Relaxed structures from a DFT study of interstitial F at the I2 stacking fault on (0001) in Ru (P63/mmc)

They can include metastable forms and reference structures, such as a clean host or a free molecule. Learned potentials proposed many of the starting structures, and made any amorphous part.

A guest at one site (FRu144), relaxed in r2SCAN:
145
Lattice="8.1128 -4.6839 0 0 9.3679 0 -1.3521 -0.7807 25.6536" pbc="T T T"
Ru 6.763 -3.903 2.08
Ru 2.706 -1.558 2.082
Ru 5.411 -1.56 2.081
Ru 1.353 0.782 2.084
Ru 4.058 0.781 2.083
Ru 6.762 0.781 2.081
Ru 0.003 3.123 2.082
Ru 2.705 3.124 2.083
Ru 5.409 3.123 2.083
Ru 1.354 5.466 2.081
Ru 4.057 5.466 2.081
Ru 0.001 7.808 2.08
Ru 4.058 -2.337 4.205
Ru 6.766 -2.339 4.206
Ru 0.003 0.002 4.21
Ru 2.708 0.003 4.213
Ru 5.414 0.002 4.211
Ru 1.356 2.344 4.213
Ru 4.059 2.344 4.213
Ru 6.761 2.346 4.205
Ru 0.005 4.683 4.205
Ru 2.708 4.688 4.211
Ru 5.412 4.683 4.205
Ru 1.357 7.03 4.206
Ru 6.753 -3.902 6.331
Ru 5.413 -1.569 6.333
Ru 1.352 0.781 6.341
Ru 4.058 0.781 6.341
Ru 6.772 0.782 6.332
Ru 2.705 3.124 6.341
Ru 1.347 5.473 6.333
Ru 4.063 5.474 6.332
Ru -0.003 7.799 6.331
Ru 2.706 -1.551 6.354
Ru 0.009 3.119 6.354
Ru 5.401 3.119 6.355
Ru -0.038 -0.022 8.416
Ru 5.452 -0.023 8.417
Ru 2.706 4.733 8.417
Ru 6.772 -2.353 8.452
Ru 4.064 -2.328 8.452
Ru 2.705 -0.001 8.468
Ru 1.351 2.344 8.468
Ru 4.061 2.345 8.467
Ru 6.754 2.331 8.451
Ru 0.016 4.684 8.452
Ru 5.396 4.684 8.451
Ru 1.348 7.041 8.452
Ru 1.072 0.619 10.519
Ru 4.324 0.615 10.518
Ru 2.694 3.438 10.518
Ru 6.712 -3.946 10.599
Ru 5.454 -1.585 10.603
Ru 2.697 -1.539 10.608
Ru 6.793 0.739 10.598
Ru 0.015 3.106 10.608
Ru 5.377 3.104 10.607
Ru 1.354 5.516 10.603
Ru 4.036 5.514 10.598
Ru -0.061 7.786 10.599
F 2.701 1.56 11.21
Ru 5.417 -3.117 12.831
Ru 1.369 -0.786 12.847
Ru 4.054 -0.786 12.845
Ru 6.784 -0.787 12.844
Ru 0.004 1.579 12.847
Ru 5.416 1.578 12.843
Ru 1.346 3.904 12.845
Ru 4.074 3.902 12.843
Ru 6.749 3.897 12.845
Ru 0.009 6.25 12.831
Ru 2.711 6.269 12.844
Ru 2.709 1.564 13.185
Ru 4.055 -2.348 14.988
Ru 6.755 -2.34 14.986
Ru 2.702 -0.055 15.037
Ru -0.006 -0.003 14.985
Ru 5.41 -0.004 14.984
Ru 6.761 2.344 14.987
Ru 1.303 2.368 15.037
Ru 4.103 2.369 15.04
Ru -0.007 4.686 14.988
Ru 2.702 4.688 14.984
Ru 5.411 4.684 14.987
Ru 1.351 7.02 14.986
Ru 5.409 -3.123 17.104
Ru 1.341 -0.787 17.11
Ru 4.066 -0.786 17.11
Ru 6.761 -0.781 17.104
Ru -0.011 1.555 17.11
Ru 2.703 1.561 17.125
Ru 5.418 1.555 17.112
Ru 1.352 3.915 17.11
Ru 4.056 3.915 17.112
Ru 6.761 3.903 17.105
Ru 0 6.246 17.104
Ru 2.703 6.246 17.104
Ru 4.053 -2.346 19.239
Ru 6.755 -2.343 19.239
Ru -0.005 -0.003 19.244
Ru 2.701 -0.006 19.238
Ru 5.407 -0.004 19.243
Ru 1.345 2.342 19.238
Ru 4.056 2.342 19.239
Ru 6.76 2.342 19.238
Ru -0.005 4.684 19.239
Ru 2.7 4.684 19.243
Ru 5.408 4.684 19.238
Ru 1.348 7.022 19.239
Ru 5.407 -3.124 21.368
Ru 1.351 -0.782 21.365
Ru 4.055 -0.782 21.365
Ru 6.76 -0.782 21.369
Ru -0.002 1.561 21.365
Ru 2.704 1.561 21.367
Ru 5.408 1.562 21.364
Ru 1.35 3.903 21.365
Ru 4.056 3.903 21.364
Ru 6.758 3.902 21.37
Ru -0.002 6.244 21.368
Ru 2.703 6.246 21.369
Ru 4.055 -2.343 23.491
Ru 6.759 -2.342 23.491
Ru -0.002 -0.001 23.489
Ru 2.703 0 23.486
Ru 5.406 -0.001 23.49
Ru 1.351 2.341 23.486
Ru 4.054 2.341 23.489
Ru 6.758 2.342 23.491
Ru -0.001 4.683 23.491
Ru 2.702 4.682 23.49
Ru 5.407 4.682 23.491
Ru 1.351 7.024 23.491
Ru 2.706 -3.12 25.612
Ru 5.412 -3.121 25.612
Ru -1.349 -0.779 25.615
Ru 1.355 -0.778 25.611
Ru 4.057 -0.779 25.613
Ru 0.003 1.563 25.611
Ru 2.706 1.563 25.615
Ru 5.409 1.563 25.612
Ru -1.35 3.903 25.612
Ru 1.354 3.903 25.613
Ru 4.058 3.903 25.612
Ru 0.003 6.248 25.612

A guest at one site (FRu144), relaxed in r2SCAN:
145
Lattice="8.1128 -4.6839 0 0 9.3679 0 -1.3521 -0.7807 25.6536" pbc="T T T"
Ru 6.761 -3.901 2.076
Ru 2.706 -1.56 2.069
Ru 5.41 -1.558 2.074
Ru 1.355 0.782 2.077
Ru 4.059 0.782 2.073
Ru 6.761 0.781 2.073
Ru 0.002 3.123 2.069
Ru 2.706 3.125 2.073
Ru 5.41 3.124 2.069
Ru 1.356 5.464 2.074
Ru 4.056 5.465 2.073
Ru 0.002 7.806 2.076
Ru 4.059 -2.34 4.202
Ru 6.764 -2.329 4.197
Ru 0.002 0.001 4.189
Ru 2.719 -0.002 4.198
Ru 5.412 0.002 4.208
Ru 4.059 2.344 4.2
Ru 6.755 2.337 4.197
Ru 1.357 2.356 4.198
Ru 0.003 4.685 4.202
Ru 2.707 4.686 4.208
Ru 5.401 4.681 4.197
Ru 1.365 7.022 4.197
Ru 6.716 -3.876 6.281
Ru 2.708 -1.564 6.336
Ru 5.405 -1.562 6.347
Ru 1.398 0.807 6.284
Ru 4.058 0.786 6.348
Ru 6.764 0.778 6.348
Ru -0.001 3.128 6.336
Ru 2.709 3.122 6.348
Ru 5.405 3.12 6.336
Ru 1.35 5.462 6.347
Ru 4.056 5.469 6.348
Ru 0.001 7.754 6.281
Ru -0.001 -0.001 8.15
Ru 6.753 -2.359 8.463
Ru 4.044 -2.333 8.458
Ru 2.695 0.017 8.463
Ru 5.41 0 8.476
Ru 1.362 2.325 8.463
Ru 6.782 2.344 8.463
Ru 4.071 2.351 8.458
Ru 0.002 4.669 8.458
Ru 2.705 4.685 8.476
Ru 5.421 4.702 8.463
Ru 1.333 7.027 8.463
F -0.007 -0.004 10.144
Ru 2.669 -1.556 10.594
Ru 5.338 -1.538 10.596
Ru 6.761 0.709 10.594
Ru 4.102 0.819 10.594
Ru -0.013 3.09 10.594
Ru 2.76 3.143 10.594
Ru 5.422 3.13 10.594
Ru 1.337 5.391 10.596
Ru 3.994 5.501 10.594
Ru 6.457 -3.734 10.77
Ru 1.642 0.948 10.771
Ru -0.005 7.459 10.77
Ru 5.393 -3.11 12.908
Ru 1.36 -0.777 12.851
Ru 4.068 -0.766 12.861
Ru 6.758 -0.779 12.859
Ru 0.007 1.566 12.851
Ru 2.725 1.573 12.902
Ru 5.424 1.558 12.859
Ru 1.371 3.907 12.861
Ru 4.062 3.919 12.859
Ru 6.766 3.907 12.856
Ru 0.003 6.225 12.908
Ru 2.704 6.243 12.859
Ru 4.03 -2.327 15.002
Ru 6.756 -2.342 14.997
Ru 0 0 14.986
Ru 2.704 0 14.996
Ru 5.406 -0.001 14.982
Ru 1.352 2.342 14.996
Ru 6.759 2.339 14.996
Ru 4.08 2.356 15.004
Ru -0.001 4.653 15.002
Ru 2.702 4.683 14.982
Ru 5.405 4.685 14.996
Ru 1.35 7.022 14.997
Ru 5.404 -3.119 17.099
Ru 1.349 -0.779 17.104
Ru 4.057 -0.778 17.104
Ru 6.757 -0.781 17.104
Ru -0.001 1.558 17.104
Ru 2.708 1.563 17.098
Ru 5.41 1.558 17.103
Ru 1.355 3.903 17.104
Ru 4.055 3.907 17.103
Ru 6.761 3.904 17.102
Ru 0 6.239 17.099
Ru 2.702 6.243 17.104
Ru 4.053 -2.344 19.234
Ru 6.757 -2.344 19.233
Ru -0.004 -0.002 19.234
Ru 2.7 -0.001 19.233
Ru 5.405 -0.002 19.233
Ru 1.349 2.338 19.233
Ru 4.055 2.341 19.232
Ru 6.758 2.341 19.232
Ru -0.003 4.682 19.234
Ru 2.701 4.682 19.233
Ru 5.407 4.683 19.232
Ru 1.348 7.024 19.233
Ru 5.407 -3.124 21.36
Ru 1.35 -0.78 21.36
Ru 4.055 -0.781 21.359
Ru 6.758 -0.781 21.359
Ru 0 1.559 21.36
Ru 2.702 1.56 21.358
Ru 5.409 1.561 21.36
Ru 1.351 3.903 21.359
Ru 4.056 3.904 21.36
Ru 6.76 3.903 21.36
Ru -0.002 6.245 21.36
Ru 2.703 6.244 21.359
Ru 4.055 -2.342 23.482
Ru 6.758 -2.342 23.481
Ru -0.001 -0.001 23.482
Ru 2.703 0 23.481
Ru 5.407 -0.002 23.481
Ru 1.352 2.341 23.481
Ru 4.054 2.341 23.482
Ru 6.759 2.341 23.482
Ru -0.001 4.683 23.482
Ru 2.702 4.684 23.481
Ru 5.407 4.684 23.482
Ru 1.35 7.024 23.481
Ru 2.708 -3.122 25.603
Ru 5.41 -3.121 25.604
Ru -1.35 -0.779 25.596
Ru 1.355 -0.778 25.604
Ru 4.058 -0.78 25.605
Ru 0.003 1.562 25.604
Ru 2.705 1.562 25.602
Ru 5.412 1.563 25.604
Ru -1.35 3.906 25.603
Ru 1.354 3.905 25.605
Ru 4.059 3.905 25.604
Ru 0.002 6.246 25.604

A guest at one site (FRu144), relaxed in r2SCAN:
145
Lattice="8.1128 -4.6839 0 0 9.3679 0 -1.3521 -0.7807 25.6536" pbc="T T T"
Ru 6.761 -3.903 2.084
Ru 2.705 -1.561 2.084
Ru 5.409 -1.559 2.082
Ru 1.352 0.781 2.085
Ru 4.058 0.781 2.082
Ru 6.76 0.781 2.083
Ru 0.001 3.124 2.084
Ru 2.705 3.124 2.082
Ru 5.41 3.124 2.083
Ru 1.354 5.465 2.082
Ru 4.056 5.464 2.083
Ru 0 7.807 2.084
Ru 4.06 -2.341 4.208
Ru 6.762 -2.341 4.21
Ru 0.003 0.002 4.206
Ru 2.707 0.004 4.209
Ru 5.411 0.002 4.213
Ru 1.357 2.343 4.209
Ru 4.058 2.343 4.208
Ru 6.766 2.343 4.21
Ru 0.003 4.687 4.208
Ru 2.707 4.686 4.213
Ru 5.412 4.688 4.21
Ru 1.354 7.027 4.21
Ru 6.763 -3.904 6.346
Ru 2.703 -1.561 6.334
Ru 5.407 -1.559 6.345
Ru 1.351 0.78 6.348
Ru 4.058 0.781 6.344
Ru 6.76 0.779 6.345
Ru -0.001 3.122 6.334
Ru 2.705 3.124 6.344
Ru 5.409 3.123 6.332
Ru 1.353 5.462 6.345
Ru 4.054 5.465 6.345
Ru 0.001 7.809 6.346
Ru 4.052 -2.339 8.449
Ru 4.064 2.346 8.446
Ru 6.751 2.33 8.449
Ru 0 4.679 8.449
Ru 5.393 4.682 8.449
Ru 6.757 -2.325 8.451
Ru 0 0 8.474
Ru 2.723 -0.003 8.451
Ru 5.41 0.001 8.458
Ru 1.359 2.36 8.451
Ru 2.706 4.686 8.458
Ru 1.365 7.015 8.451
Ru 6.572 -3.801 10.496
Ru 1.528 0.883 10.496
Ru -0.006 7.592 10.496
Ru 2.691 -1.562 10.601
Ru 5.388 -1.569 10.608
Ru 4.052 0.79 10.604
Ru 6.76 0.767 10.608
Ru -0.008 3.112 10.601
Ru 2.71 3.115 10.604
Ru 5.407 3.122 10.601
Ru 1.335 5.451 10.608
Ru 4.044 5.472 10.608
F 0 0 11.724
Ru 5.421 -3.121 12.848
Ru 4.068 -0.787 12.841
Ru 6.777 -0.766 12.841
Ru 2.705 1.562 12.848
Ru 5.402 1.569 12.845
Ru 1.352 3.917 12.841
Ru 4.06 3.894 12.845
Ru 0.007 6.256 12.848
Ru 2.725 6.253 12.841
Ru 1.54 -0.883 12.953
Ru 0.005 1.776 12.953
Ru 6.584 3.802 12.953
Ru 4.061 -2.345 15
Ru 6.747 -2.331 14.998
Ru -0.001 0 14.975
Ru 2.719 0.002 15
Ru 5.406 -0.001 14.991
Ru 4.049 2.338 15.003
Ru 6.753 2.324 14.998
Ru 1.362 2.354 15
Ru -0.001 4.689 15
Ru 2.702 4.683 14.991
Ru 5.389 4.687 14.998
Ru 1.355 7.009 14.998
Ru 5.409 -3.122 17.115
Ru 1.349 -0.78 17.103
Ru 4.058 -0.781 17.104
Ru 6.759 -0.778 17.104
Ru -0.001 1.559 17.103
Ru 2.703 1.561 17.117
Ru 5.407 1.56 17.104
Ru 1.352 3.906 17.104
Ru 4.054 3.903 17.104
Ru 6.761 3.904 17.101
Ru 0 6.246 17.115
Ru 2.706 6.243 17.104
Ru 4.052 -2.343 19.241
Ru 6.759 -2.343 19.239
Ru -0.004 -0.002 19.243
Ru 2.701 -0.004 19.239
Ru 5.405 -0.002 19.236
Ru 1.347 2.341 19.239
Ru 4.055 2.341 19.241
Ru 6.755 2.341 19.24
Ru -0.003 4.681 19.241
Ru 2.701 4.682 19.236
Ru 5.405 4.68 19.24
Ru 1.35 7.025 19.239
Ru 5.407 -3.123 21.365
Ru 1.351 -0.781 21.365
Ru 4.056 -0.78 21.366
Ru 6.758 -0.78 21.367
Ru -0.001 1.561 21.365
Ru 2.702 1.56 21.366
Ru 5.407 1.56 21.367
Ru 1.352 3.903 21.366
Ru 4.054 3.903 21.367
Ru 6.76 3.903 21.364
Ru -0.001 6.244 21.365
Ru 2.703 6.243 21.367
Ru 4.053 -2.343 23.491
Ru 6.759 -2.344 23.489
Ru -0.003 -0.001 23.485
Ru 2.701 -0.002 23.489
Ru 5.406 -0.001 23.493
Ru 1.348 2.34 23.489
Ru 4.055 2.342 23.49
Ru 6.758 2.343 23.486
Ru -0.002 4.682 23.491
Ru 2.702 4.683 23.493
Ru 5.408 4.682 23.486
Ru 1.349 7.026 23.489
Ru 2.707 -3.122 25.612
Ru 5.411 -3.123 25.614
Ru -1.35 -0.779 25.617
Ru 1.352 -0.778 25.617
Ru 4.058 -0.779 25.609
Ru 0.002 1.561 25.617
Ru 2.705 1.562 25.612
Ru 5.412 1.563 25.613
Ru -1.35 3.905 25.612
Ru 1.354 3.905 25.609
Ru 4.059 3.906 25.613
Ru 0.001 6.247 25.614

A guest at one site (FRu144), relaxed in r2SCAN:
145
Lattice="8.1128 -4.6839 0 0 9.3679 0 -1.3521 -0.7807 25.6536" pbc="T T T"
Ru 6.762 -3.901 2.072
Ru 2.705 -1.564 2.074
Ru 5.408 -1.561 2.072
Ru 1.352 0.781 2.069
Ru 4.057 0.781 2.07
Ru 6.762 0.783 2.073
Ru -0.002 3.125 2.074
Ru 2.705 3.124 2.07
Ru 5.412 3.125 2.073
Ru 1.352 5.464 2.072
Ru 4.059 5.465 2.073
Ru 0.002 7.807 2.072
Ru 4.059 -2.345 4.204
Ru 6.759 -2.336 4.204
Ru -0.012 -0.007 4.195
Ru 2.707 -0.015 4.191
Ru 5.426 -0.006 4.196
Ru 6.768 2.348 4.204
Ru 1.34 2.353 4.191
Ru 4.075 2.353 4.19
Ru -0.002 4.688 4.204
Ru 2.707 4.702 4.196
Ru 5.417 4.688 4.204
Ru 1.356 7.022 4.204
Ru 1.276 0.737 6.222
Ru 4.133 0.738 6.224
Ru 2.705 3.211 6.224
Ru 2.702 -1.571 6.331
Ru -0.01 3.126 6.331
Ru 5.415 3.127 6.331
Ru 6.766 -3.9 6.351
Ru 5.403 -1.558 6.35
Ru 6.756 0.783 6.35
Ru 1.352 5.459 6.35
Ru 4.056 5.459 6.35
Ru 0.005 7.81 6.351
F 2.704 1.561 7.842
Ru 4.044 -2.374 8.471
Ru 6.741 -2.313 8.472
Ru 0.018 0.01 8.484
Ru 5.395 0.011 8.483
Ru 6.783 2.371 8.47
Ru -0.034 4.69 8.471
Ru 2.707 4.668 8.483
Ru 5.445 4.69 8.47
Ru 1.367 6.995 8.472
Ru 2.706 -0.276 8.616
Ru 1.114 2.482 8.616
Ru 4.298 2.482 8.616
Ru 6.754 -3.903 10.635
Ru 5.392 -1.567 10.635
Ru 1.339 0.773 10.633
Ru 4.051 0.772 10.633
Ru 6.75 0.783 10.635
Ru 2.694 3.122 10.633
Ru 1.339 5.453 10.635
Ru 4.053 5.455 10.635
Ru -0.003 7.801 10.635
Ru 2.693 -1.61 10.688
Ru -0.048 3.138 10.688
Ru 5.436 3.138 10.693
Ru 5.417 -3.117 12.849
Ru 0.008 6.25 12.849
Ru 1.358 -0.775 12.86
Ru 4.065 -0.776 12.86
Ru 6.735 -0.758 12.872
Ru 0.007 1.564 12.86
Ru 2.713 1.567 12.852
Ru 5.414 1.565 12.862
Ru 1.36 3.909 12.86
Ru 4.062 3.906 12.862
Ru 6.8 3.927 12.869
Ru 2.711 6.212 12.872
Ru 4.054 -2.345 14.99
Ru 6.757 -2.343 14.991
Ru -0.002 -0.001 14.999
Ru 2.701 0 14.989
Ru 5.404 -0.001 14.999
Ru 1.351 2.34 14.989
Ru 4.052 2.34 14.989
Ru 6.76 2.341 14.99
Ru -0.004 4.684 14.99
Ru 2.701 4.681 14.999
Ru 5.408 4.684 14.99
Ru 1.35 7.023 14.991
Ru 5.407 -3.123 17.095
Ru 1.353 -0.782 17.095
Ru 4.053 -0.781 17.097
Ru 6.76 -0.782 17.099
Ru -0.001 1.563 17.095
Ru 2.703 1.561 17.095
Ru 5.407 1.563 17.097
Ru 1.35 3.901 17.097
Ru 4.057 3.901 17.097
Ru 6.758 3.902 17.098
Ru -0.001 6.244 17.095
Ru 2.703 6.246 17.099
Ru 4.052 -2.344 19.229
Ru 6.758 -2.344 19.228
Ru -0.004 -0.002 19.225
Ru 2.699 -0.003 19.227
Ru 5.404 -0.002 19.227
Ru 1.347 2.339 19.227
Ru 4.053 2.34 19.227
Ru 6.757 2.34 19.229
Ru -0.004 4.682 19.229
Ru 2.7 4.682 19.227
Ru 5.404 4.682 19.229
Ru 1.348 7.025 19.228
Ru 5.406 -3.124 21.356
Ru 1.35 -0.782 21.359
Ru 4.054 -0.782 21.357
Ru 6.758 -0.781 21.357
Ru -0.002 1.561 21.359
Ru 2.702 1.56 21.358
Ru 5.407 1.561 21.355
Ru 1.35 3.902 21.357
Ru 4.055 3.902 21.355
Ru 6.76 3.903 21.358
Ru -0.002 6.244 21.356
Ru 2.702 6.244 21.357
Ru 4.054 -2.343 23.478
Ru 6.758 -2.344 23.479
Ru -0.003 -0.001 23.475
Ru 2.702 -0.002 23.476
Ru 5.406 -0.001 23.479
Ru 1.349 2.341 23.476
Ru 4.054 2.341 23.478
Ru 6.758 2.34 23.479
Ru -0.002 4.683 23.478
Ru 2.702 4.682 23.479
Ru 5.405 4.683 23.479
Ru 1.349 7.025 23.479
Ru 6.763 -5.463 25.598
Ru 5.41 -3.12 25.598
Ru 1.354 -0.781 25.598
Ru 4.058 -0.779 25.598
Ru 6.761 -0.78 25.598
Ru 0.001 1.564 25.598
Ru 2.708 1.563 25.598
Ru 5.41 1.564 25.598
Ru 1.354 3.904 25.598
Ru 4.059 3.904 25.598
Ru 0.002 6.246 25.598
Ru 2.705 6.245 25.598

A guest at one site (FRu144), relaxed in r2SCAN:
145
Lattice="8.1128 -4.6839 0 0 9.3679 0 -1.3521 -0.7807 25.6536" pbc="T T T"
F 2.705 1.562 0.627
Ru 6.766 -3.902 2.11
Ru 2.704 -1.566 2.121
Ru 5.405 -1.556 2.11
Ru 6.755 0.782 2.11
Ru -0.005 3.126 2.121
Ru 5.412 3.125 2.12
Ru 1.354 5.46 2.11
Ru 4.054 5.46 2.11
Ru 0.003 7.812 2.11
Ru 1.274 0.736 2.239
Ru 4.135 0.736 2.238
Ru 2.704 3.214 2.238
Ru 4.059 -2.344 4.252
Ru 6.759 -2.339 4.25
Ru -0.014 -0.007 4.264
Ru 2.707 -0.016 4.269
Ru 5.425 -0.006 4.263
Ru 6.767 2.345 4.251
Ru 1.34 2.353 4.269
Ru 4.073 2.352 4.268
Ru 0 4.688 4.252
Ru 2.707 4.702 4.263
Ru 5.414 4.689 4.251
Ru 1.353 7.024 4.25
Ru 6.76 -3.902 6.39
Ru 2.703 -1.565 6.389
Ru 5.407 -1.563 6.389
Ru 1.35 0.78 6.396
Ru 4.058 0.78 6.396
Ru 6.762 0.783 6.389
Ru -0.005 3.124 6.389
Ru 2.704 3.125 6.396
Ru 5.411 3.124 6.388
Ru 1.35 5.465 6.389
Ru 4.058 5.466 6.389
Ru 0 7.806 6.39
Ru 4.057 -2.343 8.501
Ru 6.76 -2.341 8.501
Ru 0 0 8.498
Ru 2.705 0 8.5
Ru 5.41 0 8.499
Ru 1.352 2.344 8.5
Ru 4.059 2.344 8.5
Ru 6.762 2.343 8.501
Ru -0.001 4.686 8.501
Ru 2.705 4.686 8.499
Ru 5.41 4.685 8.501
Ru 1.352 7.026 8.501
Ru 6.754 -3.908 10.625
Ru 2.696 -1.564 10.622
Ru 5.399 -1.565 10.625
Ru 1.34 0.774 10.627
Ru 4.05 0.775 10.627
Ru 6.75 0.776 10.624
Ru -0.007 3.118 10.622
Ru 2.695 3.121 10.627
Ru 5.398 3.117 10.622
Ru 1.343 5.459 10.625
Ru 4.046 5.459 10.624
Ru -0.008 7.804 10.625
Ru 5.418 -3.117 12.849
Ru 1.36 -0.776 12.846
Ru 4.062 -0.776 12.846
Ru 6.767 -0.777 12.849
Ru 0.007 1.567 12.846
Ru 2.714 1.567 12.844
Ru 5.414 1.568 12.847
Ru 1.359 3.907 12.846
Ru 4.064 3.905 12.847
Ru 6.77 3.909 12.846
Ru 2.71 6.25 12.849
Ru 0.009 6.251 12.849
Ru 4.054 -2.343 14.973
Ru 6.759 -2.343 14.974
Ru -0.003 -0.001 14.974
Ru 2.702 -0.001 14.975
Ru 5.406 0 14.972
Ru 1.35 2.341 14.975
Ru 4.054 2.341 14.974
Ru 6.758 2.342 14.974
Ru -0.002 4.683 14.973
Ru 2.702 4.683 14.972
Ru 5.407 4.683 14.974
Ru 1.35 7.026 14.974
Ru 5.407 -3.122 17.079
Ru 1.351 -0.782 17.078
Ru 4.055 -0.779 17.076
Ru 6.759 -0.781 17.079
Ru -0.002 1.562 17.078
Ru 2.704 1.561 17.078
Ru 5.407 1.562 17.079
Ru 1.352 3.902 17.076
Ru 4.056 3.903 17.079
Ru 6.762 3.904 17.077
Ru 0 6.245 17.079
Ru 2.702 6.245 17.079
Ru 4.052 -2.34 19.208
Ru 6.757 -2.344 19.211
Ru -0.003 -0.001 19.217
Ru 2.698 -0.001 19.217
Ru 5.402 -0.003 19.208
Ru 1.348 2.338 19.217
Ru 4.052 2.34 19.21
Ru 6.757 2.344 19.208
Ru -0.001 4.68 19.208
Ru 2.698 4.68 19.208
Ru 5.408 4.681 19.208
Ru 1.348 7.025 19.211
Ru 5.396 -3.127 21.335
Ru 1.35 -0.783 21.347
Ru 6.757 -0.771 21.335
Ru -0.004 1.562 21.347
Ru 2.704 1.562 21.346
Ru 5.416 1.557 21.333
Ru 4.056 3.913 21.333
Ru -0.01 6.238 21.335
Ru 2.71 6.238 21.335
Ru 4.051 -0.779 21.35
Ru 1.35 3.899 21.35
Ru 6.761 3.904 21.351
Ru 6.716 -2.319 23.417
Ru 4.096 2.365 23.416
Ru 1.349 6.977 23.417
Ru 4.044 -2.341 23.469
Ru -0.012 -0.007 23.469
Ru 2.71 -0.006 23.469
Ru 5.399 0.006 23.47
Ru 6.767 2.343 23.47
Ru 1.349 2.351 23.469
Ru -0.006 4.674 23.469
Ru 2.704 4.674 23.47
Ru 5.412 4.689 23.47
Ru 1.354 -1.059 25.491
Ru -0.24 1.703 25.491
Ru 2.947 1.702 25.489
Ru 5.389 -3.095 25.622
Ru -1.336 -0.771 25.614
Ru 4.044 -0.771 25.615
Ru 6.728 -0.774 25.623
Ru 5.431 1.589 25.623
Ru 1.354 3.889 25.615
Ru 4.091 3.91 25.623
Ru 0.013 6.215 25.622
Ru 2.693 6.215 25.623

A guest at one site (FRu144), relaxed in r2SCAN:
145
Lattice="8.1128 -4.6839 0 0 9.3679 0 -1.3521 -0.7807 25.6536" pbc="T T T"
Ru 4.056 2.341 0.404
Ru 6.772 -3.902 2.1
Ru 2.71 -1.569 2.101
Ru 5.406 -1.569 2.101
Ru 1.348 0.778 2.104
Ru 6.767 0.778 2.103
Ru -0.004 3.131 2.101
Ru 1.344 5.466 2.101
Ru 4.057 5.471 2.103
Ru 0.006 7.815 2.1
Ru 4.058 0.699 2.194
Ru 2.635 3.165 2.194
Ru 5.481 3.164 2.192
Ru 4.059 -2.341 4.243
Ru 6.764 -2.341 4.237
Ru 0.003 0.002 4.246
Ru 0.002 4.686 4.243
Ru 1.355 7.028 4.237
Ru 2.691 -0.008 4.253
Ru 5.429 -0.007 4.253
Ru 1.339 2.334 4.253
Ru 4.059 2.344 4.255
Ru 6.78 2.334 4.253
Ru 2.709 4.705 4.253
Ru 5.411 4.705 4.253
Ru 6.763 -3.901 6.38
Ru 2.704 -1.564 6.381
Ru 5.41 -1.564 6.38
Ru 1.351 0.78 6.386
Ru 4.057 0.777 6.374
Ru 6.762 0.78 6.387
Ru -0.002 3.123 6.381
Ru 2.701 3.125 6.374
Ru 5.411 3.124 6.374
Ru 1.351 5.467 6.38
Ru 4.056 5.466 6.387
Ru 0.003 7.807 6.38
Ru 4.057 -2.34 8.485
Ru 6.761 -2.342 8.482
Ru 0 0 8.486
Ru 2.705 0.001 8.482
Ru 5.408 0 8.483
Ru 1.353 2.342 8.482
Ru 4.057 2.342 8.484
Ru 6.763 2.343 8.482
Ru 0.002 4.683 8.485
Ru 2.704 4.684 8.483
Ru 5.411 4.685 8.482
Ru 1.353 7.026 8.482
Ru 6.753 -3.906 10.608
Ru 2.694 -1.568 10.61
Ru 5.402 -1.569 10.608
Ru 1.342 0.775 10.606
Ru 4.049 0.777 10.6
Ru 6.751 0.775 10.605
Ru -0.01 3.117 10.61
Ru 2.697 3.117 10.6
Ru 5.398 3.116 10.601
Ru 1.343 5.463 10.608
Ru 4.047 5.459 10.605
Ru -0.006 7.801 10.608
Ru 5.418 -3.118 12.825
Ru 1.362 -0.775 12.828
Ru 4.063 -0.777 12.828
Ru 6.772 -0.778 12.823
Ru 0.01 1.567 12.828
Ru 2.713 1.566 12.833
Ru 5.416 1.567 12.827
Ru 1.359 3.907 12.828
Ru 4.065 3.906 12.827
Ru 6.766 3.906 12.823
Ru 0.009 6.25 12.825
Ru 2.713 6.253 12.823
Ru 4.055 -2.343 14.947
Ru 6.759 -2.343 14.948
Ru 2.703 0 14.948
Ru 1.352 2.341 14.948
Ru 4.054 2.34 14.948
Ru 6.759 2.341 14.946
Ru -0.001 4.683 14.947
Ru 5.407 4.682 14.946
Ru 1.351 7.025 14.948
Ru -0.001 -0.001 14.951
Ru 5.407 0 14.95
Ru 2.703 4.682 14.95
Ru 6.761 -0.781 17.049
Ru 6.759 3.902 17.049
Ru 2.704 6.245 17.049
Ru 5.408 -3.124 17.053
Ru 1.355 -0.779 17.051
Ru 4.053 -0.78 17.051
Ru 0.003 1.563 17.051
Ru 2.704 1.561 17.06
Ru 5.406 1.563 17.051
Ru 1.351 3.9 17.051
Ru 4.057 3.9 17.051
Ru -0.001 6.245 17.053
Ru 4.055 -2.35 19.18
Ru 6.751 -2.343 19.18
Ru -0.003 -0.002 19.177
Ru 2.702 -0.007 19.201
Ru 5.404 -0.002 19.178
Ru 1.345 2.343 19.201
Ru 4.056 2.342 19.202
Ru 6.764 2.342 19.179
Ru -0.007 4.686 19.18
Ru 2.701 4.681 19.178
Ru 5.41 4.686 19.179
Ru 1.347 7.018 19.18
Ru 5.407 -3.124 21.322
Ru 1.321 -0.807 21.289
Ru 4.086 -0.806 21.288
Ru 6.748 -0.775 21.309
Ru -0.038 1.547 21.289
Ru 5.445 1.546 21.288
Ru 2.702 1.56 21.321
Ru 1.345 3.941 21.288
Ru 4.062 3.942 21.288
Ru 6.77 3.909 21.309
Ru -0.002 6.245 21.322
Ru 2.703 6.231 21.309
Ru 2.702 -0.256 23.327
Ru 1.13 2.467 23.327
Ru 4.274 2.468 23.328
Ru 4.058 -2.364 23.467
Ru 6.738 -2.337 23.469
Ru 0.024 0.014 23.472
Ru 5.38 0.013 23.473
Ru 6.778 2.348 23.469
Ru -0.018 4.696 23.467
Ru 2.701 4.653 23.473
Ru 5.422 4.695 23.469
Ru 1.345 7.004 23.469
F 2.702 1.56 24.124
Ru 5.411 -3.122 25.605
Ru -1.341 -0.775 25.614
Ru 1.369 -0.784 25.633
Ru 4.045 -0.784 25.634
Ru 6.755 -0.774 25.613
Ru 0.006 1.577 25.633
Ru 5.407 1.577 25.633
Ru 1.344 3.895 25.634
Ru 4.069 3.894 25.633
Ru 0.002 6.247 25.605
Ru 2.707 6.237 25.613
